Relaxed structures: Fm-3m BaF2(111) on R3m InSe(0001)

7 cells of BaF2(111) on 9 of InSe(0001), with [3-1-2] along [1-210]; the film is strained by +4.8% and +4.8% in the plane and −3.8% along its normal. The learned potential PET-MAD placed the film on the substrate, for up to three pairs of terminations. DFT then relaxed up to 6 Å on each side of the interface, with the rest of the substrate held and the rest of the film rigid, and the same atoms of each slab alone.

The interface (42 Ba, 84 F, 54 In and 54 Se atoms), relaxed in r2SCAN+rVV10:
234
Lattice="12.066 0 0 -6.033 10.4495 0 0 0 57.6" pbc="T T F"
Se 0.005 0.006 7.07
Se 4.027 0.006 7.07
Se 8.049 0.006 7.07
Se -2.006 3.489 7.07
Se 2.016 3.489 7.07
Se 6.038 3.489 7.07
Se -4.017 6.972 7.07
Se 0.005 6.972 7.07
Se 4.027 6.972 7.07
In 0.005 2.328 8.343
In 4.027 2.328 8.343
In 8.049 2.328 8.343
In -2.006 5.812 8.343
In 2.016 5.812 8.343
In 6.038 5.812 8.343
In -4.017 9.295 8.343
In 0.005 9.295 8.343
In 4.027 9.295 8.343
In 0 2.322 11.139
In 4.022 2.322 11.139
In 8.044 2.322 11.139
In -2.011 5.805 11.139
In 2.011 5.805 11.139
In 6.033 5.805 11.139
In -4.022 9.288 11.139
In 0 9.288 11.139
In 4.022 9.288 11.139
Se 0 0 12.409
Se 4.022 0 12.409
Se 8.044 0 12.409
Se -2.011 3.483 12.409
Se 2.011 3.483 12.409
Se 6.033 3.483 12.409
Se -4.022 6.966 12.409
Se 0 6.966 12.409
Se 4.022 6.966 12.409
Se 0 2.322 15.514
Se 4.022 2.322 15.514
Se 8.044 2.322 15.514
Se -2.011 5.805 15.514
Se 2.011 5.805 15.514
Se 6.033 5.805 15.514
Se -4.022 9.288 15.514
Se 0 9.288 15.514
Se 4.022 9.288 15.514
In 2.011 1.161 16.783
In 6.033 1.161 16.783
In 10.055 1.161 16.783
In 0 4.644 16.783
In 4.022 4.644 16.783
In 8.044 4.644 16.783
In -2.011 8.127 16.783
In 2.011 8.127 16.783
In 6.033 8.127 16.783
In 2.011 1.161 19.571
In 6.033 1.161 19.571
In 10.055 1.161 19.571
In 0 4.644 19.571
In 4.022 4.644 19.571
In 8.044 4.644 19.571
In -2.011 8.127 19.571
In 2.011 8.127 19.571
In 6.033 8.127 19.571
Se 0 2.322 20.842
Se 4.022 2.322 20.842
Se 8.044 2.322 20.842
Se -2.011 5.805 20.842
Se 2.011 5.805 20.842
Se 6.033 5.805 20.842
Se -4.022 9.288 20.842
Se 0 9.288 20.842
Se 4.022 9.288 20.842
Se 2.011 1.161 23.946
Se 6.033 1.161 23.946
Se 10.055 1.161 23.946
Se 0 4.644 23.946
Se 4.022 4.644 23.946
Se 8.044 4.644 23.946
Se -2.011 8.127 23.946
Se 2.011 8.127 23.946
Se 6.033 8.127 23.946
In 0.001 0.005 25.205
In 8.048 -0.001 25.22
In -2.012 3.487 25.22
In 2.012 3.486 25.215
In 6.031 3.48 25.221
In 0.001 6.965 25.216
In 4.019 6.965 25.216
In 8.039 6.964 25.207
In -2.007 10.446 25.205
In 0.019 0.021 27.981
In -1.995 3.5 28.012
In 2.037 3.494 28.007
In 6.014 3.476 28.013
In 0.001 6.943 28.011
In 4 6.976 28.011
In 8.01 6.972 27.985
In -2.001 10.413 27.98
In 2.022 10.425 28.012
Se 6.037 1.133 29.246
Se 10.069 1.175 29.245
Se 8.028 4.646 29.242
Se 2.052 1.154 29.251
Se 0.017 4.627 29.299
Se 4.036 4.656 29.3
Se -2.039 8.093 29.259
Se 1.992 8.123 29.307
Se 6.014 8.164 29.259
F 2.119 5.771 32.008
F 5.572 2.811 32.073
F -2.177 4.265 32.062
F 2.969 10.238 32.071
F 1.217 1.293 32.207
F 6.463 7.222 32.172
F -1.293 8.794 32.175
Ba 6.441 0.304 32.788
Ba 10.73 1.794 32.79
Ba 2.982 3.294 32.768
Ba 7.297 4.766 32.792
Ba -0.453 6.266 32.764
Ba 3.84 7.754 32.763
Ba -3.908 9.252 32.792
F 3.847 0.817 33.562
F 8.157 2.286 33.58
F 0.402 3.812 33.568
F 4.681 5.268 33.568
F -3.022 6.761 33.565
F 1.286 8.239 33.568
F 5.554 9.729 33.562
F -0.457 6.269 35.35
F 3.846 7.759 35.348
F 6.435 0.298 35.369
F 10.742 1.791 35.369
F 2.986 3.288 35.351
F 7.296 4.776 35.373
F -3.908 9.254 35.354
Ba 3.848 0.801 36.167
Ba 8.158 2.288 36.181
Ba 0.404 3.781 36.169
Ba 4.709 5.277 36.169
Ba -3.04 6.765 36.169
Ba 1.262 8.257 36.168
Ba 5.568 9.748 36.167
F 1.263 1.293 36.961
F 5.573 2.786 36.961
F -2.184 4.279 36.961
F 2.125 5.772 36.961
F 6.434 7.265 36.961
F -1.322 8.757 36.961
F 2.987 10.25 36.961
F 3.848 0.797 38.789
F 8.157 2.29 38.789
F 0.4 3.783 38.789
F 4.71 5.276 38.789
F -3.047 6.768 38.789
F 1.262 8.261 38.789
F 5.571 9.754 38.789
Ba 1.263 1.295 39.585
Ba 5.572 2.788 39.585
Ba -2.185 4.281 39.585
Ba 2.124 5.774 39.585
Ba 6.434 7.266 39.585
Ba -1.323 8.759 39.585
Ba 2.986 10.252 39.585
F 6.434 0.298 40.381
F 10.744 1.791 40.381
F 2.987 3.284 40.381
F 7.296 4.777 40.381
F -0.46 6.269 40.381
F 3.849 7.762 40.381
F -3.908 9.255 40.381
F 1.262 1.295 42.21
F 5.571 2.788 42.21
F -2.185 4.28 42.21
F 2.124 5.773 42.21
F 6.433 7.266 42.21
F -1.323 8.759 42.21
F 2.986 10.252 42.21
Ba 6.434 0.3 43.005
Ba 10.743 1.793 43.005
Ba 2.986 3.285 43.005
Ba 7.295 4.778 43.005
Ba -0.461 6.271 43.005
Ba 3.848 7.764 43.005
Ba -3.909 9.257 43.005
F 3.849 0.796 43.801
F 8.158 2.289 43.801
F 0.401 3.781 43.801
F 4.711 5.274 43.801
F -3.046 6.767 43.801
F 1.263 8.26 43.801
F 5.573 9.752 43.801
F 6.433 0.3 45.63
F 10.742 1.792 45.63
F 2.986 3.285 45.63
F 7.295 4.778 45.63
F -0.462 6.271 45.63
F 3.848 7.763 45.63
F -3.909 9.256 45.63
Ba 3.845 0.789 46.436
Ba 8.154 2.282 46.436
Ba 0.397 3.775 46.436
Ba 4.707 5.268 46.436
Ba -3.05 6.76 46.436
Ba 1.259 8.253 46.436
Ba 5.568 9.746 46.436
F 1.262 1.294 47.248
F 5.571 2.787 47.248
F -2.185 4.28 47.248
F 2.124 5.772 47.248
F 6.433 7.265 47.248
F -1.324 8.758 47.248
F 2.986 10.251 47.248
F 3.852 0.794 49.035
F 8.162 2.286 49.035
F 0.405 3.779 49.035
F 4.714 5.272 49.035
F -3.043 6.765 49.035
F 1.267 8.258 49.035
F 5.576 9.75 49.035
Ba 1.267 1.286 49.833
Ba 5.576 2.779 49.833
Ba -2.18 4.271 49.833
Ba 2.129 5.764 49.833
Ba 6.438 7.257 49.833
Ba -1.319 8.75 49.833
Ba 2.991 10.242 49.833
F 6.439 0.296 50.511
F 10.748 1.789 50.511
F 2.992 3.282 50.511
F 7.301 4.774 50.511
F -0.456 6.267 50.511
F 3.853 7.76 50.511
F -3.903 9.253 50.511

The strained slab of Fm-3m BaF2(111) alone (42 Ba and 84 F atoms), relaxed in r2SCAN+rVV10:
126
Lattice="12.066 0 0 -6.033 10.4495 0 0 0 32" pbc="T T F"
F 1.265 1.291 6.785
F 5.574 2.784 6.785
F -2.183 4.277 6.785
F 2.127 5.77 6.785
F 6.436 7.262 6.785
F -1.321 8.755 6.785
F 2.989 10.248 6.785
Ba 6.432 0.297 7.463
Ba 10.742 1.79 7.463
Ba 2.985 3.283 7.463
Ba 7.294 4.776 7.463
Ba -0.463 6.269 7.463
Ba 3.847 7.761 7.463
Ba -3.91 9.254 7.463
F 3.85 0.794 8.26
F 8.16 2.287 8.26
F 0.403 3.78 8.26
F 4.712 5.273 8.26
F -3.045 6.765 8.26
F 1.265 8.258 8.26
F 5.574 9.751 8.26
F 6.436 0.303 10.048
F 10.745 1.795 10.048
F 2.989 3.288 10.048
F 7.298 4.781 10.048
F -0.459 6.274 10.048
F 3.851 7.766 10.048
F -3.906 9.259 10.048
Ba 3.85 0.799 10.86
Ba 8.159 2.292 10.86
Ba 0.402 3.784 10.86
Ba 4.711 5.277 10.86
Ba -3.045 6.77 10.86
Ba 1.264 8.263 10.86
Ba 5.573 9.755 10.86
F 1.265 1.297 11.666
F 5.575 2.79 11.666
F -2.182 4.283 11.666
F 2.127 5.775 11.666
F 6.437 7.268 11.666
F -1.32 8.761 11.666
F 2.989 10.254 11.666
F 3.85 0.801 13.494
F 8.159 2.294 13.494
F 0.402 3.787 13.494
F 4.712 5.279 13.494
F -3.045 6.772 13.494
F 1.264 8.265 13.494
F 5.574 9.758 13.494
Ba 1.265 1.299 14.289
Ba 5.574 2.792 14.289
Ba -2.183 4.284 14.289
Ba 2.126 5.777 14.289
Ba 6.436 7.27 14.289
Ba -1.321 8.763 14.289
Ba 2.988 10.255 14.289
F 6.437 0.302 15.086
F 10.746 1.795 15.086
F 2.989 3.288 15.086
F 7.298 4.78 15.086
F -0.458 6.273 15.086
F 3.851 7.766 15.086
F -3.906 9.259 15.086
F 1.264 1.298 16.914
F 5.574 2.791 16.914
F -2.183 4.284 16.914
F 2.126 5.777 16.914
F 6.435 7.27 16.914
F -1.321 8.762 16.914
F 2.988 10.255 16.914
Ba 6.436 0.304 17.709
Ba 10.745 1.796 17.709
Ba 2.988 3.289 17.709
Ba 7.298 4.782 17.709
Ba -0.459 6.275 17.709
Ba 3.85 7.768 17.709
Ba -3.907 9.26 17.709
F 3.851 0.799 18.506
F 8.16 2.292 18.506
F 0.404 3.785 18.506
F 4.713 5.278 18.506
F -3.044 6.771 18.506
F 1.265 8.263 18.506
F 5.575 9.756 18.506
F 6.435 0.303 20.334
F 10.745 1.796 20.334
F 2.988 3.289 20.334
F 7.297 4.782 20.334
F -0.459 6.274 20.334
F 3.85 7.767 20.334
F -3.907 9.26 20.334
Ba 3.847 0.793 21.14
Ba 8.156 2.286 21.14
Ba 0.399 3.779 21.14
Ba 4.709 5.271 21.14
Ba -3.048 6.764 21.14
Ba 1.261 8.257 21.14
Ba 5.571 9.75 21.14
F 1.264 1.298 21.952
F 5.573 2.791 21.952
F -2.183 4.283 21.952
F 2.126 5.776 21.952
F 6.435 7.269 21.952
F -1.322 8.762 21.952
F 2.988 10.255 21.952
F 3.854 0.797 23.74
F 8.164 2.29 23.74
F 0.407 3.783 23.74
F 4.716 5.276 23.74
F -3.041 6.768 23.74
F 1.269 8.261 23.74
F 5.578 9.754 23.74
Ba 1.269 1.29 24.538
Ba 5.578 2.782 24.538
Ba -2.178 4.275 24.538
Ba 2.131 5.768 24.538
Ba 6.44 7.261 24.538
Ba -1.316 8.753 24.538
Ba 2.993 10.246 24.538
F 6.441 0.3 25.215
F 10.75 1.793 25.215
F 2.994 3.285 25.215
F 7.303 4.778 25.215
F -0.454 6.271 25.215
F 3.855 7.764 25.215
F -3.901 9.256 25.215
